Relaxed structures from a DFT study of a neutral Sn atom on Si's site in clean Si(001)-2×1, strained by −1.5% in its plane

They can include metastable forms and reference structures, such as a clean host or a free molecule. Learned potentials proposed many of the starting structures, and made any amorphous part.

A slab (H32Si223Sn), relaxed in r2SCAN+rVV10 with the first 64 atoms held:
256
Lattice="15.1441 0 0 0 15.1441 0 0 0 32.5" pbc="T T F"
H 1.122 1.893 6
H 2.664 1.893 6
H 4.908 1.893 6
H 6.45 1.893 6
H 8.694 1.893 6
H 10.236 1.893 6
H 12.48 1.893 6
H 14.022 1.893 6
H 1.122 5.679 6
H 2.664 5.679 6
H 4.908 5.679 6
H 6.45 5.679 6
H 8.694 5.679 6
H 10.236 5.679 6
H 12.48 5.679 6
H 14.022 5.679 6
H 1.122 9.465 6
H 2.664 9.465 6
H 4.908 9.465 6
H 6.45 9.465 6
H 8.694 9.465 6
H 10.236 9.465 6
H 12.48 9.465 6
H 14.022 9.465 6
H 1.122 13.251 6
H 2.664 13.251 6
H 4.908 13.251 6
H 6.45 13.251 6
H 8.694 13.251 6
H 10.236 13.251 6
H 12.48 13.251 6
H 14.022 13.251 6
Si 0 1.893 6.98
Si 3.786 1.893 6.98
Si 7.572 1.893 6.98
Si 11.358 1.893 6.98
Si 0 5.679 6.98
Si 3.786 5.679 6.98
Si 7.572 5.679 6.98
Si 11.358 5.679 6.98
Si 0 9.465 6.98
Si 3.786 9.465 6.98
Si 7.572 9.465 6.98
Si 11.358 9.465 6.98
Si 0 13.251 6.98
Si 3.786 13.251 6.98
Si 7.572 13.251 6.98
Si 11.358 13.251 6.98
Si 0 0 8.354
Si 3.786 0 8.354
Si 7.572 0 8.354
Si 11.358 0 8.354
Si 0 3.786 8.354
Si 3.786 3.786 8.354
Si 7.572 3.786 8.354
Si 11.358 3.786 8.354
Si 0 7.572 8.354
Si 3.786 7.572 8.354
Si 7.572 7.572 8.354
Si 11.358 7.572 8.354
Si 0 11.358 8.354
Si 3.786 11.358 8.354
Si 7.572 11.358 8.354
Si 11.358 11.358 8.354
Si 1.893 0.001 9.721
Si 5.679 0 9.73
Si 9.465 0 9.722
Si 13.251 0 9.73
Si 1.893 3.787 9.722
Si 5.679 3.786 9.73
Si 9.465 3.786 9.722
Si 13.251 3.786 9.73
Si 1.893 7.571 9.722
Si 5.679 7.572 9.73
Si 9.465 7.572 9.722
Si 13.251 7.572 9.73
Si 1.893 11.357 9.721
Si 5.679 11.358 9.73
Si 9.465 11.358 9.722
Si 13.251 11.358 9.73
Si 1.893 1.894 11.091
Si 5.679 1.893 11.107
Si 9.465 1.893 11.093
Si 13.251 1.893 11.107
Si 1.893 5.679 11.092
Si 5.679 5.679 11.108
Si 9.465 5.679 11.093
Si 13.251 5.679 11.108
Si 1.893 9.464 11.091
Si 5.679 9.465 11.107
Si 9.465 9.465 11.093
Si 13.252 9.465 11.107
Si 1.893 13.251 11.088
Si 5.678 13.251 11.108
Si 9.465 13.251 11.092
Si 13.252 13.251 11.108
Si 0.009 1.894 12.472
Si 3.777 1.894 12.473
Si 7.58 1.892 12.473
Si 11.35 1.894 12.474
Si 0.009 5.679 12.474
Si 3.777 5.68 12.474
Si 7.581 5.679 12.474
Si 11.35 5.679 12.474
Si 0.009 9.464 12.473
Si 3.777 9.464 12.473
Si 7.58 9.464 12.474
Si 11.35 9.466 12.473
Si 3.774 13.25 12.472
Si 0.012 13.252 12.472
Si 7.581 13.25 12.474
Si 11.349 13.252 12.474
Si 0.012 0.002 13.846
Si 3.762 -0.001 13.844
Si 7.581 -0.001 13.848
Si 11.34 0.001 13.847
Si 0.018 3.786 13.849
Si 3.775 3.787 13.849
Si 7.589 3.785 13.848
Si 11.349 3.787 13.849
Si 0.011 7.571 13.849
Si 3.768 7.573 13.849
Si 7.581 7.571 13.849
Si 11.341 7.573 13.848
Si 0.024 11.359 13.844
Si 3.773 11.356 13.846
Si 7.591 11.357 13.848
Si 11.35 11.359 13.848
Si 9.459 0.002 15.25
Si 13.249 0.002 15.19
Si 5.683 3.785 15.195
Si 9.469 3.785 15.25
Si 13.257 3.787 15.196
Si 5.673 7.571 15.196
Si 9.461 7.573 15.25
Si 13.247 7.573 15.196
Si 5.681 11.356 15.19
Si 13.263 11.365 15.187
Si 5.667 15.137 15.186
Si 1.887 0.004 15.254
Si 1.897 3.786 15.253
Si 1.889 7.572 15.253
Si 1.899 11.354 15.254
Si 9.471 11.356 15.25
Si 5.666 1.884 16.547
Si 13.264 9.474 16.548
Si 1.889 1.897 16.644
Si 9.462 1.894 16.638
Si 13.251 1.892 16.557
Si 1.893 5.679 16.639
Si 5.678 5.678 16.56
Si 9.465 5.679 16.633
Si 13.252 5.68 16.561
Si 1.896 9.461 16.645
Si 5.679 9.466 16.557
Si 9.469 9.464 16.639
Si 5.673 13.246 16.553
Si 1.893 13.251 16.634
Si 9.465 13.251 16.633
Si 13.257 13.256 16.553
Si 3.825 1.888 17.977
Si 7.515 1.879 17.957
Si 11.399 1.892 17.971
Si 15.097 1.902 17.979
Si 3.825 5.672 17.975
Si 7.534 5.678 17.97
Si 11.396 5.68 17.971
Si 15.105 5.685 17.976
Si 3.833 9.456 17.979
Si 7.531 9.466 17.971
Si 11.415 9.479 17.958
Si 15.104 9.469 17.978
Si 3.823 13.246 17.971
Si 7.527 13.243 17.961
Si 11.403 13.26 17.961
Si 15.107 13.256 17.971
Si 11.435 -0.001 19.348
Si 15.105 0.005 19.347
Si 7.452 3.773 19.324
Si 11.394 3.787 19.345
Si 7.537 7.571 19.345
Si 11.479 7.585 19.325
Si 3.824 11.353 19.346
Si 7.495 11.359 19.348
Si 11.406 11.372 19.336
Si 15.064 11.366 19.35
Si 3.865 15.136 19.349
Si 7.524 15.131 19.335
Si 3.819 3.782 19.354
Si 15.046 3.799 19.356
Si 3.883 7.559 19.356
Si 15.11 7.575 19.356
Si 9.406 3.665 20.533
Si 9.524 7.693 20.535
Si 1.916 0.001 20.603
Si 1.858 3.78 20.602
Si 1.928 7.577 20.602
Si 1.869 11.357 20.604
Si 9.455 11.394 20.591
Si 9.475 15.11 20.591
Si 13.277 0.007 20.833
Si 5.653 11.351 20.831
Si 13.223 11.371 20.834
Si 5.707 15.131 20.833
Si 5.645 3.779 20.853
Si 13.208 3.803 20.856
Si 5.722 7.554 20.855
Si 13.285 7.578 20.855
Si 9.446 1.838 21.929
Si 1.894 5.679 21.938
Si 9.482 9.523 21.928
Si 1.886 1.891 21.961
Si 1.899 9.466 21.961
Si 1.893 13.251 21.952
Si 9.465 13.252 21.973
Sn 9.465 5.679 22.082
Si 5.677 1.876 22.249
Si 13.245 1.901 22.246
Si 5.683 9.457 22.243
Si 5.665 5.665 22.293
Si 13.265 5.692 22.296
Si 13.253 9.482 22.251
Si 5.683 13.239 22.251
Si 13.247 13.264 22.254
Si 3.681 1.773 23.514
Si 11.224 1.853 23.455
Si 0.093 2.009 23.516
Si 7.678 1.956 23.497
Si 0.133 5.57 23.504
Si 3.655 5.787 23.505
Si 3.694 9.347 23.516
Si 11.25 9.405 23.496
Si 7.704 9.506 23.454
Si 0.105 9.584 23.515
Si 0.104 13.144 23.506
Si 7.669 13.083 23.529
Si 3.683 13.358 23.505
Si 11.26 13.421 23.531
Si 7.476 5.516 23.817
Si 11.454 5.838 23.821
Si 10.361 11.41 24.243
Si 8.563 15.095 24.245
Si 0.991 0.005 24.252
Si 2.786 3.775 24.257
Si 10.407 3.868 24.309
Si 8.508 7.49 24.314
Si 1.005 7.581 24.254
Si 2.798 11.352 24.252
Si 10.77 0.078 24.995
Si 0.577 3.789 25.012
Si 3.212 7.567 25.013
Si 8.155 11.282 24.994
Si 0.587 11.365 25.008
Si 3.202 15.136 25.008
Si 8.174 3.659 25.1
Si 10.744 7.698 25.09

A slab (H32Si223Sn), relaxed in r2SCAN+rVV10 with the first 64 atoms held:
256
Lattice="15.1441 0 0 0 15.1441 0 0 0 32.5" pbc="T T F"
H 1.122 1.893 6
H 2.664 1.893 6
H 4.908 1.893 6
H 6.45 1.893 6
H 8.694 1.893 6
H 10.236 1.893 6
H 12.48 1.893 6
H 14.022 1.893 6
H 1.122 5.679 6
H 2.664 5.679 6
H 4.908 5.679 6
H 6.45 5.679 6
H 8.694 5.679 6
H 10.236 5.679 6
H 12.48 5.679 6
H 14.022 5.679 6
H 1.122 9.465 6
H 2.664 9.465 6
H 4.908 9.465 6
H 6.45 9.465 6
H 8.694 9.465 6
H 10.236 9.465 6
H 12.48 9.465 6
H 14.022 9.465 6
H 1.122 13.251 6
H 2.664 13.251 6
H 4.908 13.251 6
H 6.45 13.251 6
H 8.694 13.251 6
H 10.236 13.251 6
H 12.48 13.251 6
H 14.022 13.251 6
Si 0 1.893 6.98
Si 3.786 1.893 6.98
Si 7.572 1.893 6.98
Si 11.358 1.893 6.98
Si 0 5.679 6.98
Si 3.786 5.679 6.98
Si 7.572 5.679 6.98
Si 11.358 5.679 6.98
Si 0 9.465 6.98
Si 3.786 9.465 6.98
Si 7.572 9.465 6.98
Si 11.358 9.465 6.98
Si 0 13.251 6.98
Si 3.786 13.251 6.98
Si 7.572 13.251 6.98
Si 11.358 13.251 6.98
Si 0 0 8.354
Si 3.786 0 8.354
Si 7.572 0 8.354
Si 11.358 0 8.354
Si 0 3.786 8.354
Si 3.786 3.786 8.354
Si 7.572 3.786 8.354
Si 11.358 3.786 8.354
Si 0 7.572 8.354
Si 3.786 7.572 8.354
Si 7.572 7.572 8.354
Si 11.358 7.572 8.354
Si 0 11.358 8.354
Si 3.786 11.358 8.354
Si 7.572 11.358 8.354
Si 11.358 11.358 8.354
Si 1.893 0.001 9.721
Si 5.679 0 9.73
Si 9.465 0 9.722
Si 13.251 0 9.73
Si 1.893 3.787 9.722
Si 5.679 3.786 9.73
Si 9.465 3.786 9.722
Si 13.251 3.786 9.73
Si 1.893 7.571 9.722
Si 5.679 7.572 9.73
Si 9.465 7.572 9.722
Si 13.251 7.572 9.73
Si 1.893 11.357 9.721
Si 5.679 11.358 9.73
Si 9.465 11.358 9.722
Si 13.251 11.358 9.73
Si 1.893 1.894 11.091
Si 5.679 1.893 11.107
Si 9.465 1.893 11.093
Si 13.252 1.893 11.107
Si 1.893 5.679 11.092
Si 5.679 5.679 11.107
Si 9.465 5.679 11.093
Si 13.251 5.679 11.107
Si 1.893 9.464 11.091
Si 5.679 9.465 11.107
Si 9.465 9.465 11.093
Si 13.251 9.465 11.107
Si 1.893 13.251 11.088
Si 5.678 13.251 11.108
Si 9.465 13.251 11.092
Si 13.252 13.251 11.108
Si 0.009 1.894 12.474
Si 3.777 1.895 12.473
Si 7.58 1.893 12.474
Si 11.35 1.893 12.474
Si 0.009 5.679 12.474
Si 3.777 5.679 12.474
Si 7.58 5.679 12.474
Si 11.35 5.679 12.474
Si 0.009 9.463 12.473
Si 3.777 9.464 12.473
Si 7.58 9.465 12.474
Si 11.35 9.465 12.474
Si 0.012 13.249 12.471
Si 3.774 13.253 12.471
Si 7.581 13.251 12.474
Si 11.349 13.251 12.474
Si 3.774 0.002 13.846
Si 7.59 0 13.848
Si 11.349 0 13.848
Si 0.011 3.787 13.849
Si 3.768 3.786 13.849
Si 7.581 3.786 13.849
Si 11.341 3.786 13.848
Si 0.018 7.572 13.849
Si 3.775 7.572 13.849
Si 7.589 7.572 13.848
Si 11.349 7.572 13.849
Si 0.012 11.356 13.846
Si 3.762 11.36 13.844
Si 7.581 11.358 13.848
Si 11.339 11.358 13.848
Si 0.024 15.143 13.844
Si 5.681 0.002 15.19
Si 5.673 3.787 15.196
Si 13.247 3.785 15.195
Si 5.683 7.573 15.196
Si 13.257 7.571 15.196
Si 5.667 11.365 15.187
Si 13.249 11.356 15.19
Si 13.263 15.137 15.187
Si 1.899 0.004 15.254
Si 9.471 0.001 15.25
Si 1.889 3.786 15.253
Si 9.461 3.785 15.25
Si 1.897 7.572 15.253
Si 9.469 7.573 15.25
Si 1.887 11.354 15.254
Si 9.459 11.357 15.25
Si 13.264 1.884 16.547
Si 5.666 9.474 16.548
Si 1.897 1.897 16.644
Si 5.679 1.892 16.557
Si 9.468 1.894 16.638
Si 1.893 5.679 16.639
Si 5.678 5.68 16.561
Si 9.465 5.679 16.634
Si 13.252 5.678 16.561
Si 1.89 9.461 16.644
Si 9.461 9.464 16.638
Si 13.251 9.466 16.556
Si 13.257 13.246 16.553
Si 1.893 13.251 16.634
Si 5.673 13.256 16.554
Si 9.465 13.251 16.633
Si 3.833 1.901 17.979
Si 7.531 1.892 17.971
Si 11.415 1.878 17.957
Si 15.105 1.889 17.977
Si 3.825 5.685 17.976
Si 7.534 5.681 17.972
Si 11.395 5.677 17.971
Si 15.105 5.673 17.976
Si 3.825 9.469 17.978
Si 7.515 9.48 17.958
Si 11.399 9.465 17.97
Si 15.097 9.456 17.979
Si 11.403 13.242 17.961
Si 15.108 13.247 17.971
Si 3.823 13.255 17.972
Si 7.527 13.26 17.962
Si 3.825 0.005 19.347
Si 7.495 0 19.349
Si 7.536 3.787 19.346
Si 11.478 3.772 19.325
Si 7.451 7.586 19.326
Si 11.394 7.571 19.346
Si 3.866 11.365 19.35
Si 7.524 11.372 19.336
Si 11.435 11.358 19.348
Si 15.106 11.353 19.346
Si 11.406 15.131 19.335
Si 15.065 15.138 19.349
Si 3.883 3.798 19.356
Si 15.11 3.783 19.355
Si 3.82 7.575 19.355
Si 15.047 7.56 19.356
Si 9.523 3.664 20.535
Si 9.406 7.694 20.535
Si 1.869 0.002 20.605
Si 1.928 3.781 20.601
Si 1.858 7.578 20.601
Si 1.917 11.357 20.605
Si 9.475 11.393 20.59
Si 9.455 15.11 20.591
Si 5.653 0.006 20.832
Si 5.706 11.371 20.834
Si 13.277 11.351 20.831
Si 13.223 15.131 20.833
Si 5.722 3.803 20.856
Si 13.285 3.78 20.854
Si 5.645 7.578 20.855
Si 13.208 7.554 20.855
Si 9.483 1.836 21.931
Si 1.893 5.679 21.937
Si 9.448 9.523 21.931
Si 1.9 1.893 21.962
Si 1.886 9.466 21.962
Si 1.893 13.252 21.953
Si 9.466 13.251 21.971
Sn 9.465 5.679 22.081
Si 5.684 1.9 22.246
Si 13.247 9.457 22.244
Si 13.254 1.876 22.25
Si 5.665 5.692 22.294
Si 13.265 5.666 22.294
Si 5.676 9.482 22.252
Si 13.248 13.239 22.251
Si 5.683 13.263 22.253
Si 0.105 1.772 23.515
Si 7.704 1.848 23.456
Si 3.693 2.011 23.517
Si 11.252 1.958 23.498
Si 3.653 5.571 23.504
Si 0.132 5.786 23.504
Si 0.093 9.345 23.516
Si 7.678 9.4 23.499
Si 11.227 9.509 23.455
Si 3.68 9.585 23.515
Si 3.682 13.146 23.506
Si 11.261 13.086 23.527
Si 0.103 13.356 23.505
Si 7.671 13.416 23.527
Si 11.454 5.52 23.818
Si 7.476 5.837 23.819
Si 8.569 11.405 24.242
Si 10.369 15.097 24.247
Si 2.795 0.007 24.253
Si 1.004 3.774 24.254
Si 8.515 3.864 24.313
Si 10.416 7.494 24.311
Si 2.781 7.582 24.253
Si 0.986 11.351 24.253
Si 8.161 0.072 24.994
Si 3.211 3.791 25.014
Si 0.574 7.566 25.013
Si 10.776 11.285 24.994
Si 3.198 11.367 25.008
Si 0.584 15.135 25.008
Si 10.749 3.662 25.095
Si 8.182 7.696 25.095

A slab (H32Si223Sn), relaxed in r2SCAN+rVV10 with the first 64 atoms held:
256
Lattice="15.1441 0 0 0 15.1441 0 0 0 32.5" pbc="T T F"
H 1.122 1.893 6
H 2.664 1.893 6
H 4.908 1.893 6
H 6.45 1.893 6
H 8.694 1.893 6
H 10.236 1.893 6
H 12.48 1.893 6
H 14.022 1.893 6
H 1.122 5.679 6
H 2.664 5.679 6
H 4.908 5.679 6
H 6.45 5.679 6
H 8.694 5.679 6
H 10.236 5.679 6
H 12.48 5.679 6
H 14.022 5.679 6
H 1.122 9.465 6
H 2.664 9.465 6
H 4.908 9.465 6
H 6.45 9.465 6
H 8.694 9.465 6
H 10.236 9.465 6
H 12.48 9.465 6
H 14.022 9.465 6
H 1.122 13.251 6
H 2.664 13.251 6
H 4.908 13.251 6
H 6.45 13.251 6
H 8.694 13.251 6
H 10.236 13.251 6
H 12.48 13.251 6
H 14.022 13.251 6
Si 0 1.893 6.98
Si 3.786 1.893 6.98
Si 7.572 1.893 6.98
Si 11.358 1.893 6.98
Si 0 5.679 6.98
Si 3.786 5.679 6.98
Si 7.572 5.679 6.98
Si 11.358 5.679 6.98
Si 0 9.465 6.98
Si 3.786 9.465 6.98
Si 7.572 9.465 6.98
Si 11.358 9.465 6.98
Si 0 13.251 6.98
Si 3.786 13.251 6.98
Si 7.572 13.251 6.98
Si 11.358 13.251 6.98
Si 0 0 8.354
Si 3.786 0 8.354
Si 7.572 0 8.354
Si 11.358 0 8.354
Si 0 3.786 8.354
Si 3.786 3.786 8.354
Si 7.572 3.786 8.354
Si 11.358 3.786 8.354
Si 0 7.572 8.354
Si 3.786 7.572 8.354
Si 7.572 7.572 8.354
Si 11.358 7.572 8.354
Si 0 11.358 8.354
Si 3.786 11.358 8.354
Si 7.572 11.358 8.354
Si 11.358 11.358 8.354
Si 1.894 0 9.723
Si 5.679 0 9.729
Si 9.465 0 9.722
Si 13.251 0 9.725
Si 1.893 3.785 9.723
Si 5.679 3.786 9.73
Si 9.465 3.785 9.723
Si 13.251 3.786 9.73
Si 1.893 7.572 9.723
Si 5.679 7.572 9.73
Si 9.465 7.572 9.723
Si 13.251 7.572 9.729
Si 1.893 11.359 9.723
Si 5.679 11.358 9.73
Si 9.465 11.359 9.723
Si 13.251 11.359 9.73
Si 1.893 1.892 11.094
Si 5.679 1.892 11.106
Si 9.464 1.892 11.094
Si 13.251 1.889 11.102
Si 1.893 5.679 11.093
Si 5.679 5.679 11.107
Si 9.465 5.679 11.093
Si 13.251 5.679 11.106
Si 1.893 9.465 11.093
Si 5.679 9.465 11.106
Si 9.465 9.465 11.093
Si 13.251 9.465 11.106
Si 1.893 13.252 11.094
Si 5.679 13.252 11.106
Si 9.464 13.252 11.094
Si 13.251 13.255 11.102
Si 0.005 1.888 12.471
Si 3.779 1.892 12.475
Si 7.579 1.891 12.475
Si 11.353 1.888 12.47
Si 0.007 5.679 12.474
Si 3.778 5.679 12.474
Si 7.58 5.678 12.474
Si 11.351 5.679 12.473
Si 0.007 9.465 12.474
Si 3.778 9.466 12.474
Si 7.58 9.465 12.474
Si 11.351 9.466 12.473
Si 0.006 13.256 12.471
Si 3.779 13.253 12.475
Si 7.579 13.253 12.475
Si 11.353 13.257 12.47
Si 0.011 3.78 13.841
Si 3.778 3.785 13.848
Si 7.588 3.784 13.848
Si 11.355 3.781 13.841
Si 0.008 7.572 13.849
Si 3.768 7.572 13.848
Si 7.581 7.572 13.848
Si 11.342 7.572 13.848
Si 0.011 11.363 13.841
Si 3.778 11.36 13.848
Si 7.588 11.359 13.848
Si 11.355 11.365 13.841
Si 0.01 0 13.853
Si 3.77 0 13.853
Si 7.579 0 13.853
Si 11.339 0 13.853
Si 5.674 0 15.205
Si 13.245 0 15.2
Si 1.891 3.775 15.236
Si 5.684 3.785 15.199
Si 9.478 3.775 15.236
Si 13.256 3.785 15.198
Si 1.888 7.572 15.248
Si 5.674 7.572 15.196
Si 9.461 7.572 15.248
Si 13.246 7.572 15.199
Si 1.891 11.368 15.236
Si 5.684 11.359 15.199
Si 9.478 11.369 15.236
Si 13.256 11.359 15.198
Si 1.891 0 15.256
Si 9.457 0 15.256
Si 1.896 1.895 16.639
Si 5.679 1.895 16.569
Si 9.461 1.895 16.64
Si 13.25 1.894 16.564
Si 1.881 5.664 16.616
Si 5.679 5.68 16.561
Si 9.478 5.663 16.615
Si 13.251 5.679 16.564
Si 1.881 9.48 16.616
Si 5.679 9.464 16.562
Si 9.479 9.481 16.615
Si 13.251 9.465 16.564
Si 1.896 13.249 16.639
Si 5.679 13.249 16.569
Si 9.461 13.249 16.64
Si 13.25 13.25 16.564
Si 3.805 5.657 17.949
Si 7.554 5.655 17.948
Si 3.805 9.486 17.95
Si 7.554 9.49 17.948
Si 3.826 1.895 17.985
Si 7.531 1.897 17.985
Si 11.393 1.894 17.974
Si 15.108 1.897 17.973
Si 11.395 5.68 17.975
Si 15.107 5.679 17.974
Si 11.395 9.463 17.975
Si 15.107 9.466 17.974
Si 3.826 13.249 17.985
Si 7.531 13.248 17.985
Si 11.393 13.249 17.974
Si 15.108 13.249 17.973
Si 11.434 0 19.346
Si 15.114 0 19.342
Si 11.389 3.788 19.35
Si 3.756 7.572 19.264
Si 7.665 7.572 19.254
Si 11.39 11.356 19.35
Si 3.87 0 19.361
Si 7.533 0 19.358
Si 3.821 3.79 19.363
Si 7.487 3.791 19.366
Si 15.063 3.788 19.35
Si 11.456 7.571 19.357
Si 15.1 7.572 19.352
Si 3.821 11.354 19.363
Si 7.487 11.354 19.366
Si 15.063 11.357 19.35
Si 1.918 0 20.611
Si 9.489 -0.001 20.611
Si 1.863 3.788 20.614
Si 9.438 3.787 20.616
Si 1.894 7.573 20.62
Si 9.524 7.571 20.623
Si 1.863 11.358 20.614
Si 9.438 11.356 20.616
Si 13.282 0 20.817
Si 13.22 3.787 20.832
Si 13.286 7.572 20.835
Si 13.22 11.356 20.832
Si 5.709 0 20.855
Si 5.647 3.76 20.863
Sn 5.723 7.572 20.888
Si 5.647 11.384 20.863
Si 1.888 1.894 21.962
Si 9.463 1.892 21.963
Si 1.906 5.676 21.974
Si 9.458 5.673 21.977
Si 1.906 9.47 21.973
Si 9.458 9.469 21.977
Si 1.888 13.252 21.963
Si 9.463 13.25 21.964
Si 13.25 1.886 22.232
Si 13.256 5.68 22.248
Si 13.256 9.464 22.247
Si 13.25 13.258 22.233
Si 5.677 1.879 22.273
Si 5.677 13.265 22.274
Si 5.68 5.534 22.41
Si 5.68 9.611 22.41
Si 3.667 1.787 23.528
Si 11.265 1.775 23.501
Si 0.088 1.998 23.506
Si 7.683 2.007 23.533
Si 0.102 5.562 23.518
Si 11.264 5.79 23.517
Si 11.264 9.357 23.516
Si 0.102 9.579 23.517
Si 0.087 13.142 23.507
Si 7.684 13.136 23.532
Si 3.668 13.359 23.529
Si 11.265 13.372 23.502
Si 7.711 5.529 23.59
Si 3.657 5.758 23.582
Si 3.657 9.389 23.582
Si 7.711 9.614 23.59
Si 8.581 0 24.254
Si 2.735 3.765 24.308
Si 10.401 3.776 24.27
Si 0.98 7.57 24.273
Si 8.567 7.572 24.29
Si 2.735 11.381 24.309
Si 10.402 11.371 24.27
Si 0.981 15.142 24.257
Si 3.188 0.001 25.02
Si 10.792 0.002 25.009
Si 0.517 3.769 25.025
Si 3.185 7.573 25.043
Si 10.787 7.574 25.006
Si 0.517 11.371 25.025
Si 8.212 3.751 25.068
Si 8.212 11.392 25.068
